Relaxed crystal structures

Hg3BeSe4 (I-42m), relaxed in r2SCANh:
{"group": "I-42m", "cell": {"a": 5.909, "c": 11.713}, "sites": [["Hg", "2a", 0, 0, 0], ["Hg", "4d", 0, 0.5, 0.25], ["Be", "2b", 0, 0, 0.5], ["Se", "8i", 0.2195, 0.2195, 0.3884]]}
